Relaxed crystal structures

Pd2Sb (I4/mmm), relaxed in r2SCAN:
{"group": "I4/mmm", "cell": {"a": 3.554, "c": 8.227}, "sites": [["Pd", "4e", 0, 0, 0.3309], ["Sb", "2a", 0, 0, 0]]}

TiPd2 (I4/mmm), relaxed in PBEsol:
{"group": "I4/mmm", "cell": {"a": 3.226, "c": 8.593}, "sites": [["Ti", "2a", 0, 0, 0], ["Pd", "4e", 0, 0, 0.3425]]}
